Relaxed surfaces of CF4 (I-43m)

Miller indices refer to the conventional cell with roughly a = 5.0 Å. A slab's termination, or an adsorbate's site, needn't be the most stable one. Unless it was free, the lattice is the bulk crystal's, which may come from another functional.

A (110) slab (4 C and 16 F atoms), relaxed in r2SCAN+rVV10:
20
Lattice="4.4133 0 0 -1.4711 4.1609 0 0 0 25.9918" pbc="T T F"
F 2.513 3.554 6.483
C 0.003 0.005 7.572
F 1.327 0.007 7.581
F -0.436 1.254 7.581
F 2.498 3.533 8.645
F 1.023 1.446 10.115
C 1.467 2.075 11.192
F 2.791 2.075 11.188
F 1.026 3.323 11.188
F 1.029 1.455 12.276
F 2.5 3.536 13.716
F 3.968 1.242 14.804
F -0.152 4.155 14.804
C 2.938 4.155 14.8
F 2.494 3.527 15.877
F 1.027 1.452 17.347
C 1.474 2.085 18.42
F 2.799 2.087 18.41
F 1.035 3.334 18.41
F 1.042 1.473 19.509

A (321) slab (8 C and 32 F atoms), relaxed in r2SCAN+rVV10 with the first 15 atoms held:
40
Lattice="4.4133 0 0 -1.4711 11.0088 0 0 0 24.5962" pbc="T T F"
F 2.501 0.629 10.596
F 2.501 2.752 11.004
F 1.03 5.269 11.276
F -0.148 1.573 11.413
C 2.942 1.573 11.413
F 2.501 7.706 11.958
F 2.501 9.829 12.366
F 2.501 1.337 12.638
F -0.148 8.65 12.775
C 2.942 8.65 12.775
F -0.441 3.775 13.32
F -0.441 5.897 13.728
F 2.501 8.414 14
C 0 4.718 14.137
F 1.324 4.718 14.137
F -0.06 2.125 6.507
F 2.716 1.153 7.532
F -1.023 10.181 7.504
C 3.624 2.113 7.61
F 3.018 3.28 7.755
F 3.311 8.175 8.304
C -0.644 9.399 8.504
F 0.679 9.374 8.563
F -0.003 1.894 8.655
F 0.908 4.633 9.214
F -1.124 9.871 9.644
F 0.965 6.74 9.694
C 1.407 5.541 10.037
F 2.729 5.522 9.965
F -0.31 10.768 14.734
F 1.12 1.882 15.149
F -0.44 4.483 15.362
C 1.592 0.711 15.547
F 2.916 0.741 15.525
F 1.386 6.842 16.103
F 1.396 8.955 16.574
F 1.176 0.462 16.778
F 3.188 7.778 16.843
C 1.865 7.767 16.921
F 1.499 7.491 18.161

A (211) slab (6 C and 24 F atoms), relaxed in r2SCAN+rVV10 with the first 13 atoms held:
30
Lattice="4.4133 0 0 0 7.2069 0 0 0 25.2941" pbc="T T F"
F 1.03 0 10.462
F 2.501 2.523 10.671
F 2.501 4.684 10.671
C 2.942 3.603 11.295
F 4.266 3.603 11.295
F 2.501 3.603 12.543
F 3.972 1.081 12.751
F 3.972 6.126 12.751
C 0 0 13.375
F 1.324 0 13.375
F 3.972 0 14.623
F 1.03 2.523 14.832
F 1.03 4.684 14.832
F 3.757 2.522 6.493
F 3.757 4.685 6.493
F 1.122 3.603 7.072
C 4.211 3.603 7.104
F 3.803 3.603 8.364
F 1.023 1.081 8.589
F 1.023 6.126 8.589
C 1.466 0 9.212
F 2.789 0 9.205
C 1.471 3.603 15.457
F 2.795 3.603 15.453
F 1.032 3.603 16.705
F 2.695 1.082 16.955
F 2.695 6.125 16.955
F 0.062 0 17.53
C 3.151 0 17.567
F 2.746 0 18.826

A (411) slab (9 C and 36 F atoms), relaxed in r2SCAN+rVV10 with the first 18 atoms held:
45
Lattice="7.2069 0 0 -3.6035 7.6441 0 0 0 24.4304" pbc="T T F"
F 2.523 4.501 10.113
F 4.684 4.501 10.113
F 0 1.614 10.713
C 3.603 4.247 10.834
F 3.603 2.973 11.194
F 2.523 0.255 11.315
F 4.684 0.255 11.315
F 3.603 5.011 11.915
C 3.603 0 12.035
F 0 6.371 12.395
F -1.081 3.652 12.516
F 1.081 3.652 12.516
F 3.603 0.764 13.116
C 0 3.397 13.236
F 0 2.124 13.596
F -2.523 7.049 13.717
F 2.523 7.049 13.717
F 0 4.162 14.317
F 2.523 2.468 6.653
F 4.684 2.468 6.653
F 3.603 0.652 7.116
C 3.603 1.972 7.234
F -1.081 5.416 7.6
F 1.081 5.416 7.6
C 0 5.175 8.323
F 3.603 2.298 8.517
F 0 3.906 8.707
F 1.08 1.082 8.917
F 6.127 1.082 8.917
F 0 5.959 9.39
C 0 0.837 9.641
F 3.603 7.211 10.015
C 3.603 6.791 14.437
F 3.603 5.513 14.786
F 2.522 2.762 15.011
F 4.685 2.762 15.011
F 3.603 7.546 15.522
C 3.603 2.513 15.733
F 3.603 1.24 16.1
F -1.082 6.059 16.21
F 1.082 6.059 16.21
F 3.603 3.283 16.809
C 0 5.771 16.918
F 0 4.482 17.218
F 0 6.484 18.032

A (111) slab (7 C and 28 F atoms), relaxed in r2SCAN+rVV10 with the first 15 atoms held:
35
Lattice="7.2069 0 0 3.6035 6.2414 0 0 0 23.6114" pbc="T T F"
F 7.207 4.161 9.746
C 0 0 9.893
F 2.523 1.457 10.923
F 4.684 1.457 10.923
F 3.603 3.328 10.923
F 0 0 11.217
C 3.603 2.08 11.365
F 6.126 3.537 12.394
F 8.288 3.537 12.394
F 7.207 5.409 12.394
F 3.603 2.08 12.688
C 7.207 4.161 12.836
F 7.207 1.248 13.866
F 4.684 5.617 13.866
F 9.73 5.617 13.866
F 2.523 1.456 6.487
F 4.684 1.456 6.487
F 3.603 3.328 6.487
C 3.603 2.08 6.927
F 6.127 3.537 7.981
F 8.287 3.537 7.981
F 7.207 5.408 7.981
F 3.603 2.08 8.252
C 7.207 4.161 8.423
F 7.207 1.247 9.451
F 4.684 5.618 9.451
F 9.73 5.618 9.451
F 7.207 4.161 14.159
C 0 0 14.308
F 2.523 1.457 15.363
F 4.684 1.457 15.363
F 3.603 3.328 15.363
F 0 0 15.63
C 3.603 2.08 15.805
F 3.603 2.08 17.127

A (100) slab (6 C and 24 F atoms), relaxed in r2SCAN+rVV10:
30
Lattice="5.0961 0 0 0 5.0961 0 0 0 27.2885" pbc="T T F"
F 4.332 0.764 6.321
F 0.764 4.332 6.321
C 0 0 7.083
F 0.765 0.765 7.848
F 4.331 4.331 7.848
F 3.313 1.783 8.98
F 1.783 3.313 8.98
C 2.548 2.548 9.744
F 1.783 1.783 10.508
F 3.313 3.313 10.508
F 4.332 0.764 11.582
F 0.764 4.332 11.582
C 0 0 12.346
F 0.764 0.764 13.11
F 4.332 4.332 13.11
F 3.312 1.784 14.179
F 1.784 3.312 14.179
C 2.548 2.548 14.943
F 1.784 1.784 15.707
F 3.312 3.312 15.707
F 4.331 0.765 16.781
F 0.765 4.331 16.781
C 0 0 17.544
F 0.765 0.765 18.308
F 4.331 4.331 18.308
F 3.313 1.783 19.441
F 1.783 3.313 19.441
C 2.548 2.548 20.205
F 1.784 1.784 20.968
F 3.312 3.312 20.968
